Relaxed point defects in Rb2HfW3O12 (R-3m)

Each is one defect in a periodic cell, named by the atoms that it adds and removes. Nearby atoms may have rearranged, and its site needn't be the most stable one. Unless it was free, the lattice is the bulk crystal's, which may come from another functional.

One O vacancy (Hf4O47Rb8W12, charge +2), loosely relaxed in r2SCAN:
71
Lattice="-7.3065 -4.2184 6.0677 0 8.4368 6.0677 -7.3065 4.2184 -6.0677" pbc="T T T"
W -7.332 2.308 -2.861
W -5.645 5.478 -2.936
O -7.379 5.886 -2.772
O -8.755 3.415 -2.675
O -6.038 3.514 -2.454
O -9.568 5.455 -1.32
O -7.383 1.522 -1.161
O -5.189 5.623 -1.112
Rb -11.049 2.201 -0.78
Rb -7.394 8.603 -0.657
Rb -3.919 2.174 -0.585
Hf -10.935 6.3 -0.038
Hf -3.746 6.426 0.104
Rb -7.438 4.46 0.638
O -9.061 0.436 0.951
O -10.96 4.597 1.142
O -3.56 4.668 1.098
O -1.402 0.669 1.214
O -9.45 7.078 1.155
O -4.976 7.457 1.162
O -6.116 0.809 1.281
O -7.185 10.926 1.341
O -13.022 0.645 1.354
O -9.534 2.762 2.277
O -2.379 2.855 2.545
O -3.805 0.589 2.581
W -9.206 1.034 2.616
O -5.129 2.939 2.634
O -7.196 6.941 2.578
O -12.297 2.887 2.687
O -8.652 9.214 2.711
W -2.087 1.097 2.892
O -5.86 9.304 2.893
W -5.68 1.267 3.043
W -10.847 4.324 2.982
W -3.624 4.391 3.007
W -9.165 7.501 2.965
W -5.556 7.541 3.006
O -10.848 0.582 3.136
W -7.262 -1.946 3.182
O -9.455 5.445 3.213
O -4.965 5.589 3.21
O -2.247 5.499 3.348
O -8.633 -0.754 3.438
O -5.944 -0.745 3.448
O -12.16 5.46 3.446
O -10.888 7.848 3.376
O -3.581 7.864 3.411
O -7.518 1.545 3.487
O -10.509 3.386 4.623
O -8.598 7.329 4.747
O -5.148 1.325 4.818
O -3.666 3.714 4.751
O -7.208 -2.648 4.912
O -13.067 7.504 4.883
O -5.77 7.492 4.878
O -1.281 7.464 4.858
Rb -7.469 4.327 5.386
Hf -7.267 8.205 5.996
Hf -14.489 8.311 6.124
Rb -3.643 6.329 6.745
Rb -11.11 6.422 6.915
Rb -7.217 0.07 6.98
O -9.438 2.865 7.294
O -4.984 2.872 7.331
O -7.258 6.692 7.364
O -7.234 2.606 8.758
O -8.622 4.998 8.841
O -5.878 4.988 8.828
W -5.561 3.23 9.081
W -9.139 3.289 9.125

One Rb vacancy (Hf4O48Rb7W12, charge -1), loosely relaxed in r2SCAN:
71
Lattice="-7.3065 -4.2184 6.0677 0 8.4368 6.0677 -7.3065 4.2184 -6.0677" pbc="T T T"
W -5.582 5.44 -3.033
O -8.672 3.407 -2.709
O -5.93 3.436 -2.703
O -7.314 5.796 -2.691
O -7.323 1.608 -1.235
O -9.543 5.541 -1.234
O -5.022 5.49 -1.234
Rb -10.45 2.369 -0.499
Rb -4.176 2.44 -0.492
Rb -7.342 7.834 -0.495
Hf -0.005 0.002 0.002
O -13.138 0.784 1.227
O -8.735 0.76 1.226
O -5.854 0.768 1.206
O -1.4 0.882 1.23
O -11.008 4.681 1.206
O -3.569 4.705 1.222
O -9.587 7.184 1.223
O -5.041 7.196 1.209
O -7.332 10.99 1.218
O -9.606 2.838 2.641
O -4.953 2.912 2.642
O -7.348 6.89 2.638
O -10.973 0.466 2.718
O -3.665 0.533 2.664
O -12.31 2.908 2.684
O -2.222 2.907 2.721
O -5.938 9.2 2.672
O -8.703 9.264 2.712
W -9.233 0.836 3.04
W -1.933 0.878 3.038
W -5.589 1.258 2.995
W -10.733 4.202 3
W -3.412 4.241 3.038
W -5.607 7.182 3.004
W -9.281 7.57 3.03
W -1.957 7.618 3.041
W -7.109 10.539 3.031
O -7.327 1.612 3.331
O -9.563 5.549 3.327
O -5.026 5.497 3.332
O -8.608 -0.817 3.408
O -5.888 -0.76 3.358
O -12.322 5.48 3.368
O -2.293 5.606 3.413
O -11.012 7.875 3.409
O -3.7 7.935 3.369
O -9.47 1.318 4.842
O -5.103 1.283 4.818
O -10.916 3.778 4.83
O -3.684 3.783 4.845
O -13.195 7.587 4.849
O -8.735 7.551 4.84
O -5.869 7.587 4.82
O -7.254 -2.567 4.852
O -1.442 7.645 4.852
Rb -7.371 4.221 5.264
Hf -10.931 2.133 6.058
Hf -3.701 2.118 6.055
Hf -7.312 8.394 6.056
Rb -3.599 6.404 6.632
Rb -7.314 -0.126 6.654
Rb -11.13 6.366 6.674
O -5.12 2.931 7.289
O -9.503 2.965 7.292
O -7.272 6.748 7.283
O -7.366 2.619 8.778
O -5.898 4.958 8.772
O -8.649 5.066 8.776
W -5.626 2.934 9.112
W -7.036 6.318 9.106

One Hf vacancy (Hf3O48Rb8W12, charge -4), loosely relaxed in r2SCAN:
71
Lattice="-7.3065 -4.2184 6.0677 0 8.4368 6.0677 -7.3065 4.2184 -6.0677" pbc="T T T"
O -8.732 3.453 -3.118
W -5.623 5.209 -2.884
O -7.33 5.86 -2.842
O -6.118 3.503 -2.349
O -9.498 5.407 -1.435
O -7.624 1.63 -1.225
O -5.092 5.727 -1.104
Rb -11.148 1.792 -0.793
Rb -3.846 2.189 -0.638
Rb -7.374 8.68 -0.589
Hf -10.814 6.192 -0.133
Hf -7.466 -0.005 0.02
Rb -7.521 4.165 0.524
O -1.389 1.165 0.979
O -9.284 6.962 1.037
O -6.02 1.035 1.066
O -10.815 4.563 1.156
O -3.733 4.756 1.198
O -6.74 10.757 1.349
O -8.875 0.732 1.355
O -4.987 7.358 1.39
O -12.683 0.71 1.456
O -3.675 0.623 2.329
O -8.55 9.183 2.481
O -2.355 2.965 2.594
W -1.926 1.154 2.657
O -5.06 2.913 2.662
O -7.221 6.946 2.742
O -9.596 2.841 2.759
O -12.306 2.907 2.756
W -5.57 0.968 2.922
W -9.154 7.309 2.908
O -10.835 8.033 2.942
O -5.814 -0.817 2.994
W -11.079 4.216 3.004
W -3.813 4.225 3.016
W -7.428 10.589 2.965
O -5.789 9.299 3.141
W -7.408 -2.136 3.155
O -10.892 0.363 3.169
W -9.243 1.086 3.187
O -12.311 5.522 3.223
W -5.48 7.525 3.205
O -2.29 5.445 3.319
O -9.57 5.551 3.286
W -1.822 7.244 3.335
O -7.267 1.492 3.405
O -5.013 5.555 3.444
O -8.568 -0.768 3.645
O -3.622 7.801 3.704
O -12.667 7.659 4.615
O -4.947 1.14 4.686
O -6.713 -2.327 4.766
O -3.614 3.712 4.826
O -8.846 7.628 4.765
O -10.86 3.887 4.866
O -9.348 1.473 5.046
O -1.391 7.16 5.042
O -5.975 7.447 5.049
Rb -7.627 4.374 5.495
Hf -10.894 2.283 6.179
Rb -7.443 -0.275 6.684
Rb -3.796 6.223 6.715
Rb -11.188 6.604 6.903
O -4.995 2.794 7.144
O -7.585 6.791 7.34
O -9.547 3.079 7.454
O -6.042 4.976 8.476
O -7.285 2.635 8.814
W -5.53 3.268 8.933
O -8.677 4.962 9.204

One W vacancy (Hf4O48Rb8W11, charge -6), loosely relaxed in r2SCAN:
71
Lattice="-7.3065 -4.2184 6.0677 0 8.4368 6.0677 -7.3065 4.2184 -6.0677" pbc="T T T"
W -7.291 2.115 -3.016
O -7.307 5.773 -2.774
O -8.605 3.414 -2.686
O -5.901 3.447 -2.707
O -5.218 5.673 -1.279
O -7.269 1.672 -1.164
O -9.537 5.501 -1.192
Rb -3.641 1.91 -0.894
Rb -10.951 2.675 -0.756
Rb -7.916 8.566 -0.694
Hf -3.661 6.161 0.025
O -3.669 4.361 0.529
Rb -6.672 4.112 0.726
O -13.203 0.822 1.17
O -8.718 0.821 1.175
O -5.797 0.78 1.183
O -1.517 0.771 1.177
O -5.068 7.203 1.179
O -7.315 10.965 1.195
O -10.953 4.773 1.25
O -9.433 7.03 1.269
O -12.312 2.91 2.573
O -9.61 2.912 2.577
O -3.653 0.451 2.739
O -10.962 0.59 2.727
O -5.12 2.869 2.726
O -2.196 2.874 2.694
O -7.316 6.904 2.729
O -8.7 9.225 2.73
O -5.981 9.236 2.733
W -12.804 1.087 2.993
W -9.114 1.106 2.995
W -5.409 1.192 3.032
W -1.891 1.204 3.022
W -10.974 4.245 3.023
W -5.41 7.219 3.034
W -1.879 7.202 3.035
W -7.345 -2.094 3.052
W -9.105 7.372 3.062
O -7.309 1.544 3.31
O -5.162 5.524 3.278
O -2.143 5.512 3.297
O -10.96 7.87 3.348
O -8.724 -0.772 3.36
O -6.012 -0.809 3.38
O -3.649 7.92 3.371
O -12.315 5.543 3.462
O -9.608 5.541 3.463
O -9.411 1.445 4.794
O -10.957 3.676 4.788
O -7.356 -2.55 4.901
O -5.075 1.258 4.887
O -13.206 7.591 4.891
O -8.718 7.594 4.893
O -5.824 7.574 4.888
O -1.487 7.575 4.888
Rb -6.68 4.379 5.371
O -3.662 4.102 5.497
Hf -3.656 2.306 6.018
Hf -7.24 8.421 6.072
Hf -0.068 8.418 6.07
Rb -7.922 -0.075 6.796
Rb -10.957 5.768 6.818
Rb -3.632 6.555 6.951
O -5.191 2.806 7.336
O -9.553 2.963 7.253
O -7.305 6.748 7.261
O -7.295 2.679 8.799
O -8.632 5.011 8.792
O -5.921 5.009 8.794
W -5.497 3.177 9.127

One interstitial O atom (Hf4O49Rb8W12, charge -2), loosely relaxed in r2SCAN:
73
Lattice="-7.3065 -4.2184 6.0677 0 8.4368 6.0677 -7.3065 4.2184 -6.0677" pbc="T T T"
W -8.958 5.274 -2.991
O -5.865 3.386 -2.773
O -8.6 3.498 -2.697
O -7.242 5.834 -2.704
O -5.08 5.522 -1.257
O -7.265 1.703 -1.241
O -9.517 5.593 -1.225
Rb -7.367 8.26 -0.752
Rb -10.924 1.726 -0.709
Rb -3.644 1.859 -0.672
Hf -7.254 0.027 -0.03
Rb -7.041 4.07 0.806
O -13.219 0.884 1.193
O -8.692 0.887 1.184
O -5.856 0.902 1.192
O -1.448 0.908 1.19
O -10.97 4.738 1.202
O -3.648 4.752 1.204
O -9.522 7.23 1.196
O -5.081 7.165 1.198
O -7.334 11.045 1.189
O -10.921 0.601 2.615
O -6.045 9.139 2.634
O -3.603 0.442 2.716
O -12.344 2.909 2.663
O -4.875 2.854 2.664
O -2.336 2.882 2.709
O -9.622 2.964 2.671
O -7.337 6.971 2.732
O -8.76 9.283 2.699
W -7.522 -2.083 3.007
W -12.671 0.881 2.99
W -5.315 0.957 3.021
W -8.987 1.286 2.993
W -3.63 4.233 3.012
W -11.194 4.269 3.001
W -7.321 10.356 2.953
O -5.572 5.246 3.111
O -1.75 5.286 3.117
W -5.325 7.131 3.059
W -2.056 7.182 3.074
W -9.15 7.267 3.061
O -3.679 8.327 3.164
O -8.711 -0.708 3.312
O -7.265 1.697 3.329
O -12.41 5.581 3.332
O -10.968 7.891 3.344
O -5.995 -0.713 3.354
O -9.623 5.531 3.371
O -3.671 6.194 3.68
O -7.336 -2.508 4.837
O -9.505 1.317 4.821
O -5.101 1.374 4.839
O -10.982 3.815 4.828
O -5.805 7.607 4.818
O -1.506 7.626 4.818
O -3.66 3.875 4.861
O -13.153 7.685 4.871
O -8.763 7.701 4.86
Rb -7.261 4.114 5.341
Hf -7.341 -4.182 6.037
Hf -10.946 2.143 6.012
Hf -3.65 2.186 6.062
Rb -7.487 -0.12 6.881
Rb -11.037 6.016 6.916
Rb -3.648 6.129 6.923
O -7.29 6.812 7.246
O -9.537 2.978 7.269
O -5.089 3.019 7.264
O -7.318 2.85 8.768
O -8.662 5.007 8.754
O -5.916 5.14 8.776
W -5.576 3.356 9.063

One interstitial O atom (Hf4O49Rb8W12, charge -1, atomic moments summing to 0.9 μB), loosely relaxed in r2SCAN:
73
Lattice="-7.3065 -4.2184 6.0677 0 8.4368 6.0677 -7.3065 4.2184 -6.0677" pbc="T T T"
W -8.928 5.208 -2.932
O -5.859 3.365 -2.8
O -7.243 5.815 -2.654
O -8.605 3.465 -2.604
O -5.042 5.492 -1.275
O -7.199 1.666 -1.245
O -9.538 5.619 -1.211
Rb -10.877 1.879 -0.74
Rb -3.664 1.992 -0.745
Rb -7.263 8.268 -0.58
Hf -0.06 0.043 -0.004
Rb -7.237 4.182 0.833
O -5.827 0.808 1.223
O -13.245 0.902 1.201
O -8.675 0.859 1.164
O -10.992 4.746 1.189
O -3.581 4.728 1.198
O -5.072 7.11 1.182
O -9.561 7.259 1.209
O -7.398 11.051 1.215
O -1.474 0.888 1.26
O -10.91 0.566 2.58
O -4.966 2.841 2.583
O -9.613 2.966 2.621
O -6.063 9.105 2.57
O -12.347 2.892 2.656
O -2.319 2.912 2.716
O -7.345 6.975 2.671
O -8.782 9.282 2.744
O -3.614 0.446 2.771
W -3.701 4.068 2.944
W -7.542 -2.069 3.019
W -12.647 0.86 2.982
W -5.343 0.868 3.048
W -8.993 1.303 2.958
W -11.22 4.272 2.991
W -5.342 7.074 3.035
W -7.309 10.322 2.951
O -5.614 5.253 3.14
W -9.142 7.251 3.061
W -2.042 7.327 3.065
O -3.722 8.311 3.176
O -8.715 -0.716 3.3
O -7.26 1.677 3.306
O -9.616 5.516 3.342
O -1.527 5.46 3.276
O -12.437 5.557 3.337
O -5.991 -0.771 3.441
O -10.985 7.847 3.404
O -3.54 6.096 3.511
O -7.39 -2.52 4.837
O -9.502 1.305 4.779
O -5.127 1.41 4.829
O -10.963 3.799 4.803
O -3.691 3.871 4.814
O -5.799 7.548 4.793
O -1.563 7.742 4.83
O -13.212 7.64 4.893
O -8.722 7.635 4.861
Rb -7.304 4.171 5.371
Hf -10.913 2.131 6.001
Hf -7.231 8.434 6.03
Hf -3.679 2.212 6.073
Rb -11.033 6.123 6.847
Rb -3.618 6.224 6.816
Rb -7.339 -0.067 6.875
O -9.525 2.98 7.262
O -5.1 3.026 7.295
O -7.238 6.799 7.276
O -8.712 5.037 8.718
O -7.33 2.864 8.752
O -5.905 5.14 8.824
W -5.564 3.374 9.095

One interstitial Rb atom (Hf4O48Rb9W12, charge +1), loosely relaxed in r2SCAN:
73
Lattice="-7.3065 -4.2184 6.0677 0 8.4368 6.0677 -7.3065 4.2184 -6.0677" pbc="T T T"
W -7.286 2.308 -2.925
O -7.294 5.848 -2.713
O -8.652 3.458 -2.627
O -5.95 3.484 -2.605
O -7.258 1.557 -1.203
O -9.517 5.488 -1.235
O -4.981 5.503 -1.248
Rb -7.482 9.172 -0.876
Rb -3.753 1.996 -0.724
Rb -11.097 2.156 -0.687
Hf -10.952 6.292 0.012
Rb -7.254 6.102 0.081
Rb -7.354 3.21 1.068
O -8.679 0.733 1.241
O -13.096 0.776 1.227
O -5.847 0.757 1.235
O -1.368 0.808 1.234
O -10.862 4.631 1.224
O -3.65 4.628 1.228
O -9.528 7.168 1.235
O -4.974 7.151 1.253
O -7.271 10.982 1.274
O -10.973 0.432 2.701
O -3.653 0.478 2.662
O -9.54 2.773 2.715
O -5.074 2.81 2.726
O -12.249 2.91 2.669
O -2.345 2.886 2.669
O -7.306 6.947 2.666
O -5.905 9.262 2.719
O -8.702 9.273 2.756
W -9.237 0.753 3.049
W -1.996 1.137 2.967
W -12.853 1.245 3.022
W -10.652 4.176 3.039
W -3.919 4.177 3.038
W -5.611 7.497 2.992
W -5.624 0.85 3.115
W -12.871 7.101 3.052
W -1.989 7.23 3.111
W -9.24 7.571 3.058
O -9.476 5.52 3.342
O -5.115 5.502 3.336
O -8.679 -0.943 3.37
O -5.911 -0.918 3.384
O -7.309 1.447 3.417
O -12.236 5.436 3.395
O -2.38 5.485 3.417
O -10.983 7.868 3.417
O -3.64 7.889 3.416
O -7.248 -2.605 4.866
O -9.458 1.197 4.858
O -5.032 1.186 4.857
O -10.85 3.727 4.859
O -3.674 3.728 4.85
O -13.151 7.523 4.871
O -8.705 7.519 4.859
O -5.787 7.546 4.861
O -1.352 7.551 4.857
Rb -7.328 4.077 5.457
Hf -10.855 2.07 6.078
Hf -7.26 8.305 6.07
Hf -14.553 8.415 6.094
Rb -10.981 6.29 6.725
Rb -7.484 -0.142 6.769
Rb -3.837 6.198 6.834
O -9.422 2.864 7.311
O -5.07 2.881 7.306
O -7.237 6.689 7.303
O -7.306 2.473 8.819
O -8.656 4.901 8.763
O -5.937 4.855 8.767
W -7.279 6.038 9.063

One interstitial W atom (Hf4O48Rb8W13, charge +6), loosely relaxed in r2SCAN:
73
Lattice="-7.3065 -4.2184 6.0677 0 8.4368 6.0677 -7.3065 4.2184 -6.0677" pbc="T T T"
O -7.277 5.893 -3.051
W -5.496 5.019 -2.996
W -7.688 2.142 -2.911
O -8.836 3.556 -2.747
O -6.111 3.435 -2.486
O -9.452 5.731 -1.438
O -5.558 5.807 -1.282
O -7.638 1.724 -1.079
Rb -7.193 8.372 -0.764
Rb -10.951 2.018 -0.657
Rb -3.541 2.101 -0.648
Hf -10.814 6.237 0.011
Hf -7.609 0.117 0.204
Rb -7.251 4.206 0.693
O -3.964 5.078 0.703
O -1.389 0.759 1.056
O -10.684 4.565 1.103
O -12.912 0.559 1.227
O -6.029 0.908 1.272
O -9.43 7.13 1.258
O -5.311 7.55 1.255
O -7.241 10.954 1.373
O -8.987 0.832 1.46
W -3.886 6.596 1.688
O -3.601 0.663 2.431
O -2.34 3.049 2.45
O -12.211 2.771 2.486
O -4.993 2.956 2.677
O -8.77 9.214 2.749
W -1.708 1.231 2.837
W -11.03 4.065 2.866
O -2.428 5.642 2.909
O -7.238 6.87 2.919
W -12.634 7.276 2.939
W -5.299 0.894 2.971
O -12.374 5.464 3.063
W -9.142 7.196 3.104
O -9.686 2.788 3.172
W -3.711 4.087 3.174
O -4.95 5.615 3.156
O -6.024 9.326 3.161
O -5.762 -0.882 3.32
W -8.788 0.916 3.325
O -10.961 0.577 3.396
O -7.153 1.596 3.441
O -9.612 5.499 3.382
O -10.96 7.847 3.38
O -3.731 7.806 3.387
W -5.686 7.644 3.537
O -8.498 -0.836 3.62
O -13.24 7.451 4.701
O -4.919 1.29 4.751
O -11.277 3.962 4.772
O -7.114 -2.706 4.86
O -3.541 3.852 4.891
O -1.33 7.324 4.933
O -8.799 7.636 4.897
Hf -10.929 2.034 4.977
O -9.117 1.231 5.15
O -5.924 7.557 5.275
Rb -7.303 4.065 5.475
Hf -14.419 8.311 6.137
Rb -10.929 6.225 6.71
Rb -7.126 -0.118 6.774
Rb -3.581 6.249 6.966
O -9.776 3.258 7.082
O -4.976 2.949 7.168
O -7.503 6.831 7.429
O -7.341 2.657 8.596
O -5.961 4.92 8.622
O -8.701 4.969 8.939
W -7.122 6.221 9.131
W -8.895 3.199 9.265

O in place of one Rb atom (Hf4O49Rb7W12, charge +1), loosely relaxed in r2SCAN:
72
Lattice="-7.3065 -4.2184 6.0677 0 8.4368 6.0677 -7.3065 4.2184 -6.0677" pbc="T T T"
W -5.661 5.304 -2.961
O -5.905 3.483 -2.795
O -7.363 5.798 -2.632
O -8.51 3.251 -2.465
O -7.253 1.859 -1.227
O -9.515 5.391 -1.197
O -5.028 5.578 -1.229
O -8.2 2.934 -1.058
Rb -4.159 2.445 -0.563
Rb -11.059 2.19 -0.526
Rb -7.292 7.918 -0.523
Hf -14.512 0.088 -0.057
Hf -10.914 6.321 0.044
Hf -7.34 0.003 0.093
O -6.903 10.898 0.99
O -13.202 1.019 1.228
O -9.485 7.179 1.242
O -5.851 0.789 1.273
O -8.699 0.952 1.257
O -11.001 4.728 1.294
O -3.597 4.724 1.258
O -5.031 7.196 1.348
O -1.333 0.326 1.435
O -2.289 2.731 2.538
O -8.414 9.234 2.503
O -10.996 0.692 2.648
O -4.95 2.83 2.683
W -7.052 10.391 2.697
O -3.681 0.404 2.757
O -12.447 3.04 2.806
O -9.667 3.03 2.765
O -7.227 6.857 2.781
O -5.704 9.244 2.825
W -9.322 1.283 2.992
W -3.688 4.05 2.989
W -8.97 7.254 3.035
W -7.666 -2.083 3.055
W -5.684 0.918 3.142
W -1.999 0.983 3.051
W -11.21 4.345 3.113
W -5.233 7.237 3.196
O -8.817 -0.734 3.345
O -2.127 5.403 3.33
O -10.85 8.155 3.256
O -7.325 1.611 3.433
O -12.281 5.755 3.436
O -6.083 -0.805 3.459
O -4.964 5.437 3.497
O -9.611 5.628 3.471
O -3.549 7.716 3.566
O -3.454 3.7 4.799
O -13.034 7.841 4.815
O -8.759 7.845 4.813
O -7.436 -2.492 4.888
O -5.038 1.297 4.863
O -9.503 1.351 4.876
O -10.979 3.855 4.923
O -1.297 7.559 4.864
O -5.905 7.686 4.887
Rb -7.374 4.136 5.276
Hf -10.906 2.187 6.106
Rb -10.926 6.387 6.605
Rb -7.357 0.066 6.747
Rb -3.525 6.395 6.701
O -9.487 2.97 7.346
O -5.021 3.048 7.252
O -7.464 6.809 7.282
O -7.174 2.686 8.739
O -6.017 5.15 8.718
O -8.772 4.972 8.836
W -8.909 2.903 9.137
W -5.285 3.533 9.051

O in place of one Rb atom (Hf4O49Rb7W12, charge -1), loosely relaxed in r2SCAN:
72
Lattice="-7.3065 -4.2184 6.0677 0 8.4368 6.0677 -7.3065 4.2184 -6.0677" pbc="T T T"
W -9.221 5.101 -3.043
W -5.644 5.291 -2.95
O -8.6 3.398 -2.768
O -5.959 3.508 -2.811
O -7.336 5.863 -2.669
O -6.919 1.759 -1.333
O -9.509 5.56 -1.265
O -5.062 5.646 -1.202
Rb -10.81 2.278 -0.56
Rb -4.119 2.438 -0.575
Rb -7.294 7.876 -0.511
O -7.894 2.195 -0.332
Hf -7.364 0.239 0.037
Hf -10.923 6.397 0.008
O -7.155 11.055 1.03
O -5.8 0.837 1.233
O -1.334 0.915 1.225
O -13.092 0.996 1.224
O -9.509 7.26 1.218
O -10.898 4.76 1.25
O -3.607 4.778 1.253
O -5.024 7.273 1.298
O -8.877 0.651 1.369
O -8.619 9.298 2.598
O -3.64 0.493 2.682
O -9.6 2.86 2.728
O -4.99 2.878 2.676
O -2.291 2.879 2.651
O -12.311 2.966 2.715
O -7.333 6.917 2.683
O -5.9 9.249 2.665
W -7.238 10.453 2.729
O -11.004 0.512 2.866
W -3.646 4.048 2.972
W -10.897 4.081 2.989
W -5.638 0.96 3.092
W -5.599 7.202 3.106
W -9.305 7.376 3.083
W -9.254 0.839 3.154
W -2.009 7.324 3.169
O -10.981 7.991 3.346
O -5.915 -0.801 3.36
O -7.325 1.539 3.407
O -5.061 5.505 3.412
O -12.305 5.565 3.383
O -9.601 5.618 3.427
O -2.305 5.558 3.436
O -3.691 7.888 3.523
O -8.691 -0.83 3.559
O -7.187 -2.441 4.816
O -5.019 1.312 4.836
O -3.63 3.817 4.84
O -13.095 7.76 4.8
O -8.713 7.821 4.802
O -10.899 3.877 4.875
O -5.938 7.664 4.865
O -1.333 7.73 4.851
O -9.468 1.385 4.962
Rb -7.438 4.013 5.138
Hf -7.198 -4.005 6.016
Hf -10.931 2.247 6.129
Rb -3.928 6.274 6.693
Rb -10.989 6.36 6.682
Rb -7.492 -0.128 6.787
O -5.065 2.984 7.272
O -7.365 6.936 7.313
O -9.499 3.048 7.362
O -5.998 4.995 8.635
O -7.33 2.623 8.788
O -8.717 5.048 8.775
W -7.327 6.174 8.989
W -5.598 3.011 9.086

O in place of one Rb atom (Hf4O49Rb7W12, charge -3), loosely relaxed in r2SCAN:
72
Lattice="-7.3065 -4.2184 6.0677 0 8.4368 6.0677 -7.3065 4.2184 -6.0677" pbc="T T T"
W -7.311 2.227 -3.037
O -8.652 3.483 -2.696
O -5.976 3.453 -2.743
O -7.314 5.799 -2.734
O -7.358 1.532 -1.285
O -5.062 5.54 -1.292
O -9.691 5.555 -1.279
Rb -9.553 2.938 -0.174
Rb -5.266 2.992 -0.118
Rb -7.36 6.553 -0.09
O -7.404 4.127 1.04
O -8.802 0.686 1.204
O -5.943 0.698 1.231
O -13.283 0.804 1.199
O -1.528 0.801 1.213
O -11.112 4.728 1.219
O -3.614 4.724 1.206
O -9.699 7.193 1.244
O -5.045 7.198 1.213
O -7.387 10.972 1.197
O -10.972 0.507 2.627
O -12.333 2.906 2.619
O -3.661 0.465 2.684
O -9.652 2.843 2.673
O -4.962 2.832 2.679
O -2.301 2.926 2.678
O -7.322 6.948 2.658
O -8.729 9.261 2.68
O -5.944 9.264 2.687
W -12.659 1.128 2.92
W -5.372 0.965 2.988
W -1.753 1.174 3.022
W -10.822 4.209 2.997
W -3.696 4.274 3.018
W -9.033 7.48 2.967
W -5.348 7.533 3.026
W -9.018 0.902 3.054
W -12.655 7.278 3.131
O -7.328 1.505 3.321
O -9.616 5.551 3.289
O -4.982 5.605 3.309
O -8.669 -0.841 3.401
O -5.972 -0.813 3.389
O -12.313 5.516 3.427
O -2.317 5.548 3.367
O -10.974 7.877 3.448
O -3.636 7.955 3.376
Rb -7.278 4.209 3.873
O -9.557 1.278 4.82
O -5.219 1.297 4.845
O -10.966 3.792 4.832
O -8.81 7.513 4.844
O -5.91 7.548 4.833
O -7.363 -2.576 4.875
O -3.743 3.802 4.852
O -13.269 7.596 4.867
O -1.526 7.588 4.853
Hf -10.952 2.143 6.027
Hf -7.368 8.322 6.038
Hf -0.109 8.413 6.044
Hf -3.815 2.158 6.058
Rb -3.605 6.37 6.64
Rb -7.225 -0.13 6.671
Rb -11.02 6.366 6.678
O -9.565 2.934 7.292
O -5.178 2.954 7.329
O -7.328 6.737 7.307
O -7.297 2.596 8.781
O -8.627 4.953 8.763
O -5.913 4.979 8.815
W -9.001 3.103 9.067
W -7.217 6.204 9.1

O in place of one Rb atom (Hf4O49Rb7W12, charge +2, atomic moments summing to 0.9 μB), loosely relaxed in r2SCAN:
72
Lattice="-7.3065 -4.2184 6.0677 0 8.4368 6.0677 -7.3065 4.2184 -6.0677" pbc="T T T"
O -8.523 4.3 -4.455
W -5.661 5.402 -2.975
O -5.98 3.518 -2.786
O -7.368 5.865 -2.651
O -8.494 3.201 -2.31
O -9.5 5.42 -1.221
O -5.039 5.597 -1.239
O -7.261 1.88 -1.12
O -8.212 2.81 -1.007
Rb -4.045 2.42 -0.643
Rb -7.287 8.039 -0.555
Rb -11.208 2.191 -0.526
Hf -10.912 6.358 0.036
Hf -7.328 -0.11 0.161
O -6.719 10.778 0.871
O -13.21 0.997 1.226
O -3.612 4.723 1.225
O -9.494 7.263 1.226
O -5.839 0.728 1.283
O -8.695 0.912 1.268
O -10.962 4.761 1.286
O -5.022 7.232 1.344
O -2.313 2.708 2.436
O -8.404 9.351 2.51
O -11.009 0.691 2.649
W -6.982 10.46 2.602
O -4.964 2.806 2.655
O -9.655 3.029 2.741
O -7.237 6.942 2.749
O -3.662 0.372 2.753
O -12.417 3.055 2.773
O -5.695 9.283 2.881
W -2.013 1.025 3.041
W -9.333 1.281 2.986
W -3.747 4.065 2.951
W -8.977 7.326 3.018
W -7.698 -2.112 3.119
W -11.163 4.386 3.101
W -5.69 0.893 3.154
W -5.244 7.25 3.187
O -10.863 8.189 3.25
O -2.137 5.378 3.303
O -8.835 -0.749 3.377
O -7.32 1.596 3.434
O -5.009 5.427 3.449
O -12.262 5.768 3.428
O -6.109 -0.824 3.492
O -9.595 5.685 3.459
O -3.562 7.689 3.589
O -3.458 3.69 4.746
O -13.032 7.864 4.807
O -8.737 7.927 4.791
O -7.471 -2.529 4.942
O -5.013 1.284 4.855
O -9.508 1.364 4.867
O -10.956 3.863 4.897
O -1.304 7.511 4.892
O -5.922 7.646 4.892
Rb -7.385 4.129 5.283
Hf -14.511 8.462 6.022
Hf -10.903 2.201 6.103
Rb -10.861 6.412 6.57
Rb -7.383 0.116 6.727
Rb -3.555 6.345 6.722
O -5.023 3.069 7.238
O -7.518 6.722 7.305
O -9.492 2.972 7.357
O -6.041 5.155 8.731
O -7.18 2.68 8.755
O -8.809 4.954 8.901
W -5.297 3.545 9.042
W -8.92 2.879 9.147
